Relaxed structures from a DFT study of interstitial H in amorphous In-Ga-Zn oxide (In:Ga:Zn = 1:1:2)

They can include metastable forms and reference structures, such as a clean host or a free molecule. Learned potentials proposed many of the starting structures, and made any amorphous part.

A periodic cell (Ga18HIn18O90Zn36, charge -1), relaxed in r2SCAN:
163
Lattice="12.801 0 0 0 12.801 0 0 0 12.801" pbc="T T T"
O 1.938 3.666 0.071
O 10.56 6.311 0.13
In 4.051 8.549 0.089
O 3.611 0.602 0.342
Zn 1.401 7.245 0.302
O 8.676 11.607 0.4
O 8.742 2.089 0.466
O 6.059 2.535 0.599
Zn 3.473 4.765 0.571
O 10.276 8.964 0.608
O 5.43 10.237 0.584
Zn 0.492 2.56 0.799
O 7.446 5.068 0.809
O 2.156 9.126 0.886
O 11.015 0.328 1.204
O 11.694 3.453 1.324
Zn 11.755 5.286 1.272
Zn 5.164 1.03 1.366
Ga 7.58 3.283 1.371
O 0.105 11.026 1.399
Zn 9.558 7.424 1.618
O 0.417 6.444 1.686
O 7.632 7.822 1.682
Zn 11.28 9.973 1.808
Ga 2.605 0.584 1.882
O 0.857 0.995 1.892
In 10.289 2.103 1.96
O 4.821 7.899 2.002
O 4.683 4.76 2.119
Zn 6.302 9.609 2.195
In 6.227 6.254 2.318
Zn 8.886 11.706 2.277
O 2.963 11.649 2.494
Ga 12.318 12.579 2.476
O 3.7 1.846 2.677
O 8.892 3.463 2.693
In 1.566 10.077 2.766
O 10.663 6.414 2.909
O 5.701 12.702 2.865
O 12.437 8.962 3.127
Ga 12.429 7.109 3.202
O 7.789 10.379 3.174
O 10.675 11.371 3.189
Ga 4.442 3.352 3.301
O 8.454 0.56 3.362
O 11.409 1.232 3.66
Ga 4.181 8.368 3.708
Ga 4.377 11.652 3.7
O 6.181 2.74 3.89
O 7.526 5.595 3.925
O 5.117 9.965 3.854
O 0.473 11.652 3.934
Ga 6.734 0.921 4.008
In 9.628 4.897 4.048
O 2.456 8.725 4.189
O 11.604 4.049 4.547
O 5.03 6.933 4.46
In 9.994 0.118 4.733
O 0.392 6.587 4.748
Ga 12.299 2.381 4.808
O 3.514 4.034 4.755
Ga 8.175 9.819 4.79
In 11.831 10.255 4.76
O 1.267 1.894 4.898
O 9.944 9.197 4.873
Zn 6.982 3.968 5.177
O 3.422 12.243 5.158
Zn 1.556 12.709 5.19
Zn 6.746 6.719 5.311
O 6.202 0.302 5.682
Zn 4.251 5.561 5.656
Ga 2.395 3.026 5.823
O 8.8 3.736 5.794
O 10.119 6.206 5.81
O 7.698 8.265 5.822
In 1.545 7.832 6.021
In 12.247 5.322 6.116
Ga 9.592 7.886 6.081
O 10.899 11.612 6.088
O 8.875 0.767 6.322
O 0.128 9.363 6.259
O 11.578 1.801 6.434
Zn 4.359 0.364 6.502
O 6.094 5.264 6.504
O 7.944 10.748 6.466
H 0.609 12.353 6.552
O 3.038 6.489 6.792
O 3.554 2.143 6.91
Zn 9.746 2.398 6.931
O 1.151 3.983 6.859
Ga 7.458 12.585 6.894
Zn 9.353 4.995 7.184
Zn 11.952 -0.001 7.327
Zn 9.82 10.549 7.337
Zn 6.858 9.348 7.419
O 0.287 6.68 7.505
Zn 0.994 10.404 7.592
O 11.15 4.358 7.694
O 10.034 8.575 7.729
Zn 12.635 2.824 7.885
O 2.377 8.943 8.019
Zn 3.865 7.686 8.089
Zn 1.828 5.368 8.17
Zn 6.505 5.97 8.308
Zn 11.901 7.941 8.292
O 5.119 9.432 8.258
O 2.067 11.764 8.282
O 4.681 0.04 8.36
O 8.339 5.422 8.71
O 7.247 7.95 8.721
O 7.557 12.442 8.693
O 10.552 11.588 8.778
O 12.454 1.02 8.934
In 3.864 2.101 8.933
O 9.528 2.155 8.871
In 3.774 10.915 9.031
O 12.701 9.528 9.16
Zn 9.271 0.214 9.313
O 4.925 6.514 9.379
Zn 11.512 5.095 9.539
Zn 8.575 3.651 9.63
O 2.999 4.025 9.584
In 9.084 7.521 9.581
O 0.028 3.681 9.713
O 2.132 6.467 9.735
Zn 1.142 12.78 9.667
Zn 6.08 0.203 9.827
O 11.092 6.901 9.854
In 1.667 8.447 9.997
Ga 11.311 10.434 9.993
O 5.567 2.095 10.112
In 5.724 8.505 10.159
O 2.533 1.265 10.301
In 11.236 2.223 10.362
Ga 3.59 5.637 10.567
O 10.045 9.214 10.633
O 3.623 9.042 10.728
O 4.872 11.583 10.747
O 10.24 4.06 10.763
In 1.584 3.022 10.951
O 1.843 11.438 11.007
O 9.938 0.596 11.138
O 7.41 4.016 11.133
O 7.252 9.741 11.313
O 8.19 6.825 11.374
Zn 3.317 12.588 11.521
Ga 5.87 3.044 11.608
O 11.816 11.122 11.594
O 6.887 0.081 11.74
O 4.763 4.578 11.724
O 0.374 8.317 11.733
O 12.717 1.709 11.797
Zn 6.404 5.725 11.799
Zn 11.226 7.816 11.772
O 5.685 7.504 12.026
Ga 6.217 11.157 12.015
Zn 9.29 10.153 12.146
Zn 11.665 0.099 12.239
In 9.111 5.082 12.151
Ga 8.56 0.479 12.386
O 3.052 6.491 12.385
In 0.842 10.335 12.39
Zn 7.421 8.227 12.617

A periodic cell (Ga18HIn18O90Zn36, charge -1), relaxed in HSE06:
163
Lattice="12.801 0 0 0 12.801 0 0 0 12.801" pbc="T T T"
O 1.939 3.651 0.048
O 10.544 6.274 0.121
In 4.052 8.542 0.094
Zn 1.407 7.241 0.323
O 3.621 0.572 0.353
O 8.705 11.587 0.414
O 8.74 2.036 0.482
O 6.077 2.531 0.582
Zn 3.472 4.76 0.561
O 5.439 10.221 0.551
O 10.398 8.914 0.682
Zn 0.501 2.546 0.788
O 7.465 5.052 0.793
O 2.157 9.119 0.9
O 11.043 0.318 1.207
Ga 7.605 3.272 1.345
O 11.71 3.441 1.332
Zn 11.742 5.278 1.285
Zn 5.164 1.041 1.36
O 0.104 10.996 1.442
Zn 9.544 7.397 1.594
O 7.631 7.825 1.597
O 0.4 6.445 1.695
Ga 2.616 0.581 1.882
O 0.871 0.984 1.89
In 10.308 2.094 1.938
Zn 11.302 9.936 1.941
O 4.835 7.896 2.008
O 4.698 4.77 2.11
Zn 6.301 9.604 2.175
In 6.249 6.26 2.266
Zn 8.864 11.704 2.3
O 2.956 11.656 2.526
Ga 12.333 12.576 2.481
O 3.702 1.866 2.656
O 8.912 3.453 2.672
In 1.58 10.073 2.783
O 10.66 6.404 2.909
O 5.701 12.72 2.874
Ga 12.426 7.095 3.217
O 12.469 8.948 3.212
O 7.8 10.339 3.176
O 10.671 11.376 3.225
Ga 4.448 3.364 3.289
O 8.456 0.545 3.386
O 11.411 1.24 3.654
Ga 4.188 8.378 3.707
Ga 4.386 11.662 3.705
O 5.114 9.976 3.836
O 6.179 2.747 3.892
O 7.528 5.608 3.883
O 0.476 11.658 3.946
Ga 6.742 0.938 4.002
In 9.625 4.887 4.036
O 2.466 8.732 4.197
O 11.602 4.056 4.542
O 5.02 6.965 4.486
In 10.016 0.125 4.73
O 3.516 4.038 4.742
Ga 12.306 2.394 4.789
O 0.397 6.568 4.755
Ga 8.189 9.824 4.802
In 11.859 10.278 4.804
O 1.272 1.91 4.894
O 9.963 9.236 4.929
Zn 6.983 3.982 5.168
O 3.454 12.268 5.169
Zn 1.584 12.724 5.173
Zn 6.75 6.728 5.271
Zn 4.249 5.572 5.64
O 6.237 0.345 5.685
Ga 2.391 3.05 5.814
O 8.804 3.742 5.775
O 10.112 6.218 5.797
O 7.713 8.266 5.81
In 1.529 7.824 6.019
In 12.236 5.317 6.112
Ga 9.597 7.893 6.093
O 10.927 11.64 6.103
O 8.908 0.76 6.317
O 0.143 9.366 6.278
O 11.595 1.817 6.413
Zn 4.402 0.461 6.46
O 6.099 5.278 6.479
O 7.94 10.754 6.468
H 0.68 12.346 6.584
O 3.014 6.475 6.776
O 3.553 2.193 6.92
Zn 9.759 2.402 6.925
O 1.141 3.988 6.85
Ga 7.482 12.6 6.888
Zn 9.343 5.009 7.164
Zn 11.999 0.035 7.292
Zn 9.834 10.556 7.324
Zn 6.862 9.336 7.418
O 0.261 6.671 7.496
Zn 1.009 10.367 7.64
O 11.135 4.353 7.676
O 10.026 8.573 7.745
Zn 12.63 2.835 7.883
O 2.35 8.893 8.011
Zn 3.845 7.67 8.067
Zn 1.816 5.386 8.159
O 5.101 9.432 8.23
O 4.694 0.08 8.322
Zn 6.504 5.97 8.289
Zn 11.891 7.919 8.32
O 2.056 11.71 8.398
O 8.329 5.4 8.695
O 7.224 7.924 8.701
O 7.554 12.48 8.682
O 10.534 11.547 8.808
O 12.436 1.024 8.927
In 3.855 2.121 8.937
O 9.535 2.148 8.866
In 3.856 10.98 8.943
O 12.699 9.503 9.201
Zn 9.282 0.202 9.313
O 4.901 6.512 9.362
Zn 11.472 5.074 9.526
Zn 8.567 3.643 9.617
O 2.988 4.029 9.589
In 9.053 7.55 9.59
Zn 1.114 0.004 9.707
O 0.009 3.675 9.715
O 2.118 6.463 9.743
Zn 6.083 0.235 9.824
O 11.05 6.881 9.85
In 1.689 8.441 10.01
Ga 11.284 10.384 9.995
O 5.555 2.115 10.106
In 5.667 8.483 10.139
O 2.524 1.292 10.286
In 11.222 2.218 10.356
Ga 3.578 5.637 10.566
O 10.03 9.177 10.683
O 4.809 11.632 10.721
O 10.225 4.04 10.766
O 3.594 9.049 10.756
In 1.57 3.035 10.936
O 9.941 0.592 11.143
O 7.408 4.009 11.129
O 7.107 9.714 11.17
O 1.653 11.571 11.177
O 8.175 6.822 11.354
Zn 3.254 12.588 11.527
Ga 5.868 3.057 11.602
O 6.898 0.032 11.72
O 4.76 4.579 11.713
O 0.379 8.303 11.735
O 11.654 11.048 11.673
O 12.703 1.706 11.776
Zn 6.4 5.731 11.8
Zn 11.234 7.759 11.763
Ga 6.175 11.125 11.942
O 5.66 7.488 12.019
In 9.093 5.093 12.111
Zn 11.686 0.095 12.232
Zn 9.699 10.281 12.28
Ga 8.557 0.442 12.38
O 3.043 6.482 12.386
In 0.775 10.288 12.435
Zn 7.41 8.297 12.528

A periodic cell (Ga18HIn18O90Zn36, charge -1), relaxed in r2SCAN:
163
Lattice="12.801 0 0 0 12.801 0 0 0 12.801" pbc="T T T"
O 10.485 6.266 0.102
In 4.07 8.532 0.141
O 1.869 3.629 0.166
Zn 1.352 7.288 0.231
O 3.609 0.341 0.284
O 8.696 11.563 0.439
Zn 3.445 4.757 0.546
O 5.984 2.498 0.603
O 5.415 10.244 0.59
O 8.592 1.949 0.729
O 10.304 8.943 0.663
Zn 0.454 2.447 0.84
O 2.127 9.124 0.874
O 7.469 4.911 0.98
Zn 5.183 0.895 1.242
O 11.633 3.367 1.229
Zn 11.717 5.205 1.168
O 10.994 0.281 1.341
O 0.085 11.013 1.471
O 0.332 6.434 1.555
Zn 9.543 7.379 1.603
Ga 7.44 3.173 1.661
O 7.628 7.796 1.663
Ga 2.646 0.497 1.849
O 0.9 0.926 1.921
Zn 11.267 9.932 1.901
O 4.839 7.858 1.985
In 10.271 2.061 2.074
O 4.613 4.755 2.121
Zn 6.39 9.604 2.15
In 6.235 6.19 2.265
Zn 8.981 11.703 2.31
O 3.009 11.596 2.544
O 3.755 1.779 2.573
Ga 12.361 12.559 2.572
O 8.94 3.397 2.842
In 1.592 10.055 2.766
O 5.787 12.658 2.817
O 10.642 6.37 2.889
Ga 12.389 7.056 3.108
O 12.473 8.911 3.156
O 7.884 10.328 3.158
Ga 4.404 3.305 3.251
O 10.738 11.336 3.296
O 8.562 0.495 3.468
O 6.324 2.748 3.591
O 11.513 1.192 3.75
Ga 4.266 8.35 3.688
Ga 4.468 11.629 3.688
O 5.21 9.937 3.842
Ga 6.808 0.903 3.937
O 7.556 5.561 3.918
O 0.55 11.617 4.009
In 9.682 4.862 4.085
O 2.527 8.703 4.112
O 5.07 6.886 4.414
O 11.659 3.97 4.58
O 0.397 6.461 4.607
In 10.119 0.066 4.835
O 3.618 3.908 4.816
Ga 8.226 9.796 4.793
In 11.91 10.214 4.814
Ga 12.439 2.34 4.888
O 10.004 9.207 4.949
O 1.409 1.854 4.964
Zn 7.028 3.949 5.115
O 3.602 12.311 5.153
Zn 1.694 12.648 5.239
Zn 6.775 6.698 5.276
Zn 4.252 5.535 5.618
O 6.324 0.421 5.669
O 8.82 3.681 5.835
O 10.187 6.166 5.808
In 1.523 7.746 5.753
O 7.765 8.224 5.804
Ga 2.526 2.896 6.049
In 12.329 5.267 6.108
Ga 9.658 7.841 6.1
O 0.24 9.268 6.237
O 11.067 11.567 6.211
O 9.061 0.666 6.472
O 11.705 1.808 6.532
O 6.111 5.249 6.466
O 7.961 10.738 6.468
Zn 4.522 0.408 6.556
O 3.131 6.732 6.673
O 1.343 4.211 6.772
O 4.13 2.285 6.941
Ga 7.533 12.592 6.877
Zn 9.85 2.388 6.981
O 1.077 12.287 7.079
Zn 9.418 4.955 7.185
Zn 9.862 10.491 7.333
Zn 12.022 0.023 7.44
O 0.354 6.73 7.426
Zn 6.952 9.241 7.396
Zn 0.926 10.484 7.572
H 1.588 0.922 7.653
O 11.227 4.339 7.716
O 1.734 1.9 7.804
O 10.089 8.513 7.752
Zn 0.014 2.856 7.95
Zn 3.696 7.984 8.012
Zn 1.901 5.595 8.102
Zn 6.552 5.959 8.23
O 5.183 9.306 8.168
Zn 11.997 7.924 8.344
O 2.575 9.677 8.252
In 4.133 11.193 8.378
O 8.395 5.412 8.692
O 7.372 12.617 8.68
O 7.294 7.916 8.751
O 9.466 2.162 8.901
In 3.589 2.361 8.943
O 10.216 11.438 8.928
O 12.677 9.617 9.12
O 12.159 0.793 9.196
Zn 9.189 0.226 9.332
O 2.519 6.975 9.423
Zn 8.524 3.659 9.641
O 2.767 4.264 9.628
Zn 11.427 5.026 9.595
O 5.178 6.33 9.589
In 9.129 7.454 9.594
O 12.726 3.595 9.825
O 11.16 6.863 9.856
Zn 6.092 0.361 9.979
Ga 11.235 10.399 10.021
O 5.308 2.097 10.144
In 1.827 8.904 10.095
In 5.702 8.479 10.155
Zn 0.769 0.176 10.315
O 2.48 1.286 10.408
In 11.121 2.195 10.434
O 4.898 11.622 10.485
Ga 3.554 5.787 10.559
O 10.057 9.115 10.721
O 10.144 4.036 10.853
O 3.763 9.081 10.925
O 1.746 11.354 10.911
In 1.518 3.077 11.048
O 7.295 3.983 11.097
O 9.761 0.639 11.23
Zn 6.291 5.749 11.266
O 8.152 6.74 11.339
O 7.218 9.71 11.304
Zn 3.331 12.48 11.357
O 11.782 11.152 11.588
Ga 5.755 3.058 11.659
O 4.643 4.55 11.718
O 0.379 8.393 11.667
O 12.703 1.511 11.808
Zn 11.238 7.762 11.788
O 6.752 0.048 11.857
Ga 6.097 11.088 11.928
O 5.668 7.431 12.059
Zn 9.237 10.073 12.198
Zn 11.391 0.048 12.331
In 8.947 5.002 12.263
O 2.936 6.449 12.29
Ga 8.422 0.447 12.508
In 0.76 10.37 12.456
Zn 7.393 8.117 12.584

A periodic cell (Ga18HIn18O90Zn36, charge -1), relaxed in HSE06:
163
Lattice="12.801 0 0 0 12.801 0 0 0 12.801" pbc="T T T"
O 10.5 6.268 0.083
In 4.082 8.538 0.142
O 1.87 3.635 0.15
Zn 1.373 7.294 0.242
O 3.631 0.356 0.312
O 8.733 11.574 0.449
O 8.697 1.967 0.632
O 6.061 2.486 0.583
Zn 3.459 4.739 0.559
O 5.431 10.23 0.583
O 10.295 8.937 0.662
Zn 0.468 2.454 0.844
O 7.53 4.945 0.923
O 2.145 9.135 0.871
Zn 11.717 5.217 1.173
O 11.027 0.299 1.335
Zn 5.173 0.954 1.296
O 11.66 3.38 1.279
Ga 7.556 3.192 1.492
O 0.091 11.004 1.463
O 0.327 6.454 1.557
Zn 9.541 7.365 1.592
O 7.62 7.77 1.662
Ga 2.653 0.508 1.864
O 0.908 0.926 1.924
Zn 11.263 9.942 1.892
O 4.845 7.839 1.98
In 10.302 2.065 2.064
O 4.651 4.728 2.137
Zn 6.364 9.576 2.167
In 6.246 6.165 2.259
Zn 8.916 11.695 2.334
O 3.736 1.83 2.558
O 2.991 11.606 2.556
Ga 12.368 12.56 2.564
O 8.903 3.353 2.817
In 1.585 10.058 2.758
O 10.631 6.339 2.877
O 5.755 12.684 2.858
Ga 12.369 7.057 3.104
O 12.453 8.911 3.156
O 7.858 10.298 3.18
Ga 4.413 3.309 3.321
O 10.712 11.335 3.282
O 8.512 0.482 3.487
Ga 4.245 8.336 3.671
Ga 4.447 11.629 3.703
O 11.492 1.191 3.753
O 6.22 2.719 3.818
O 5.166 9.931 3.83
O 7.546 5.542 3.908
Ga 6.77 0.911 4
O 0.534 11.617 3.995
In 9.648 4.834 4.073
O 2.503 8.683 4.075
O 5.053 6.896 4.42
O 11.626 3.963 4.587
O 0.371 6.456 4.599
In 10.096 0.056 4.81
O 3.559 3.942 4.835
Ga 8.229 9.785 4.81
In 11.902 10.223 4.799
Ga 12.415 2.338 4.892
O 1.383 1.863 4.98
O 10.004 9.209 4.966
Zn 6.993 3.938 5.181
O 3.58 12.312 5.16
Zn 1.672 12.648 5.245
Zn 6.766 6.692 5.251
Zn 4.235 5.558 5.629
O 6.307 0.346 5.711
In 1.498 7.744 5.721
O 8.813 3.684 5.836
O 10.169 6.164 5.78
O 7.764 8.211 5.803
Ga 2.501 2.905 6.061
In 12.314 5.264 6.097
Ga 9.651 7.831 6.095
O 0.267 9.294 6.197
O 11.058 11.576 6.178
O 9.047 0.654 6.446
O 11.695 1.817 6.537
O 6.097 5.278 6.481
O 7.972 10.715 6.483
Zn 4.506 0.407 6.565
O 3.099 6.766 6.664
O 1.316 4.213 6.788
Ga 7.544 12.563 6.893
O 4.106 2.29 6.952
Zn 9.833 2.371 6.969
O 1.063 12.283 7.085
Zn 9.428 4.961 7.173
Zn 9.887 10.481 7.316
Zn 12.016 0.029 7.433
O 0.332 6.741 7.397
Zn 6.945 9.229 7.401
Zn 0.943 10.472 7.567
H 1.58 0.928 7.653
O 11.229 4.359 7.71
O 10.088 8.498 7.743
O 1.73 1.898 7.813
Zn 0.011 2.86 7.951
Zn 3.678 8 8.01
Zn 1.881 5.619 8.088
Zn 6.559 5.963 8.246
O 5.182 9.301 8.189
O 2.58 9.69 8.287
Zn 11.991 7.914 8.357
In 4.139 11.188 8.415
O 8.404 5.415 8.684
O 7.401 12.602 8.691
O 7.294 7.919 8.764
O 9.474 2.157 8.893
In 3.589 2.367 8.947
O 10.271 11.436 8.899
O 12.694 9.6 9.123
O 12.168 0.804 9.196
Zn 9.221 0.211 9.317
O 2.513 6.968 9.425
Zn 8.531 3.656 9.622
O 2.777 4.261 9.638
Zn 11.422 5.024 9.584
O 5.175 6.327 9.603
In 9.132 7.479 9.586
O 12.729 3.601 9.83
O 11.144 6.863 9.86
Zn 6.106 0.348 9.976
Ga 11.262 10.402 10.017
O 5.313 2.086 10.137
In 1.836 8.886 10.104
In 5.702 8.469 10.162
Zn 0.788 0.203 10.314
O 2.49 1.315 10.419
In 11.131 2.191 10.422
O 4.901 11.625 10.512
Ga 3.553 5.784 10.565
O 10.069 9.13 10.706
O 10.151 4.023 10.837
O 3.764 9.063 10.93
O 1.755 11.385 10.942
In 1.516 3.093 11.043
O 7.301 3.987 11.079
O 9.802 0.613 11.202
Zn 6.286 5.745 11.273
O 8.153 6.763 11.315
O 7.221 9.702 11.314
Zn 3.34 12.507 11.383
Ga 5.769 3.056 11.636
O 11.802 11.142 11.588
O 4.655 4.534 11.728
O 0.401 8.403 11.671
O 6.804 0.025 11.834
O 12.703 1.534 11.803
Zn 11.246 7.78 11.783
Ga 6.112 11.086 11.93
O 5.661 7.43 12.053
In 8.977 5.049 12.189
Zn 9.248 10.076 12.197
Zn 11.422 0.048 12.325
O 2.944 6.434 12.292
Ga 8.468 0.43 12.476
In 0.779 10.375 12.454
Zn 7.379 8.108 12.587

A periodic cell (Ga18In18O90Zn36), relaxed in r2SCAN:
162
Lattice="12.801 0 0 0 12.801 0 0 0 12.801" pbc="T T T"
O 10.483 6.263 0.14
In 4.112 8.611 0.135
O 1.81 3.731 0.173
Zn 1.388 7.302 0.335
O 3.633 0.229 0.351
O 8.453 11.554 0.399
O 5.984 2.485 0.603
Zn 3.407 4.82 0.572
O 8.576 1.975 0.681
O 10.238 8.963 0.732
O 5.499 10.249 0.724
Zn 0.448 2.43 0.775
O 2.183 9.167 0.84
O 7.425 4.939 0.959
O 11.622 3.333 1.214
Zn 11.721 5.177 1.212
O 10.882 0.165 1.319
Zn 5.154 0.927 1.297
O 0.146 10.985 1.412
O 0.347 6.408 1.597
Ga 7.423 3.203 1.659
Zn 9.548 7.367 1.669
O 7.616 7.781 1.744
O 0.876 0.868 1.828
Ga 2.626 0.451 1.897
Zn 11.362 9.889 1.868
O 4.81 7.861 1.995
In 10.261 2.02 2.056
O 4.573 4.748 2.131
In 6.195 6.167 2.313
Zn 6.423 9.48 2.282
Zn 9.082 11.71 2.274
O 3.732 1.76 2.58
O 3.042 11.584 2.632
Ga 12.355 12.509 2.551
O 8.955 3.418 2.773
In 1.609 10.047 2.781
O 5.816 12.657 2.822
O 10.656 6.336 2.902
Ga 12.399 7.02 3.155
O 12.504 8.88 3.154
O 7.889 10.418 3.163
Ga 4.373 3.297 3.253
O 10.795 11.312 3.282
O 8.667 0.536 3.41
O 6.335 2.75 3.535
O 11.563 1.177 3.69
Ga 4.235 8.316 3.717
Ga 4.534 11.601 3.732
Ga 6.913 0.921 3.851
O 7.542 5.548 3.925
O 5.223 9.886 3.918
O 0.579 11.585 4.016
In 9.679 4.825 4.091
O 2.5 8.672 4.152
O 5.054 6.834 4.39
O 11.652 3.921 4.565
O 0.37 6.397 4.654
Ga 12.518 2.32 4.838
O 3.609 3.857 4.832
Ga 8.201 9.851 4.798
In 11.909 10.181 4.81
In 10.191 0.1 4.85
O 1.478 1.802 4.914
O 9.962 9.216 4.923
Zn 7.01 3.939 5.116
O 3.708 12.296 5.239
Zn 6.769 6.717 5.269
Zn 1.739 12.615 5.335
O 6.437 0.474 5.584
Zn 4.262 5.476 5.628
O 8.803 3.656 5.801
O 10.127 6.18 5.791
In 1.512 7.655 5.8
O 7.686 8.286 5.804
Zn 4.594 0.854 6.116
Ga 2.532 2.848 6.125
In 12.284 5.182 6.147
Ga 9.579 7.852 6.06
O 11.074 11.542 6.202
O 0.06 9.06 6.258
O 9.142 0.719 6.483
O 11.804 1.764 6.485
O 6.123 5.269 6.464
O 7.942 10.781 6.473
O 1.296 4.179 6.73
O 3.156 6.682 6.692
Ga 7.598 12.655 6.842
O 4.399 2.462 6.974
Zn 9.995 2.458 7.009
Zn 9.277 4.988 7.133
O 1.099 12.043 7.067
Zn 9.849 10.498 7.324
Zn 6.842 9.35 7.414
Zn 12.158 12.788 7.381
O 0.358 6.629 7.505
Zn 0.792 10.303 7.547
O 2.001 1.865 7.684
O 11.051 4.289 7.653
O 10.023 8.505 7.724
Zn 0.25 2.578 7.989
Zn 3.767 7.888 8.044
Zn 1.918 5.443 8.105
Zn 6.516 5.953 8.23
Zn 11.883 7.874 8.171
O 2.36 9.362 8.293
O 5.084 9.387 8.313
O 7.389 12.616 8.636
O 8.35 5.444 8.705
O 7.292 8.005 8.737
In 3.623 2.231 8.936
O 9.459 2.16 8.914
O 10.229 11.417 8.934
O 12.205 0.869 9.109
O 12.594 9.491 9.129
Zn 9.216 0.223 9.272
In 3.545 10.708 9.31
O 2.57 6.835 9.423
Zn 11.377 5.001 9.467
Zn 8.523 3.673 9.633
O 2.844 4.263 9.623
O 5.215 6.369 9.618
In 9.116 7.452 9.569
O 4.32 12.509 9.641
O 12.724 3.616 9.713
O 11.143 6.839 9.818
Zn 6.112 0.413 9.884
In 1.503 8.443 10.033
Ga 11.23 10.378 10.03
O 5.336 2.161 10.188
In 5.801 8.497 10.189
Zn 0.799 0.287 10.271
In 11.115 2.211 10.397
O 2.351 1.521 10.502
Ga 3.625 5.741 10.58
O 10.091 9.08 10.743
O 10.152 4.049 10.836
O 3.76 9.222 10.848
O 1.883 11.477 10.807
In 1.484 3.318 11.018
O 7.321 4.001 11.118
O 9.756 0.581 11.202
Zn 3.372 0.099 11.346
Zn 6.328 5.772 11.306
O 8.162 6.742 11.348
O 7.323 9.687 11.418
O 11.895 11.168 11.535
Ga 5.769 3.102 11.681
O 6.702 12.793 11.749
O 12.621 1.523 11.789
O 4.677 4.61 11.785
Zn 11.215 7.678 11.759
O 0.34 8.365 11.758
O 5.671 7.5 12.061
Zn 9.291 10.026 12.215
Zn 11.408 0.041 12.315
In 8.969 4.984 12.277
O 2.952 6.529 12.272
Ga 8.381 0.536 12.411
In 0.911 10.43 12.363
Ga 6.674 11.083 12.465
Zn 7.439 8.038 12.657
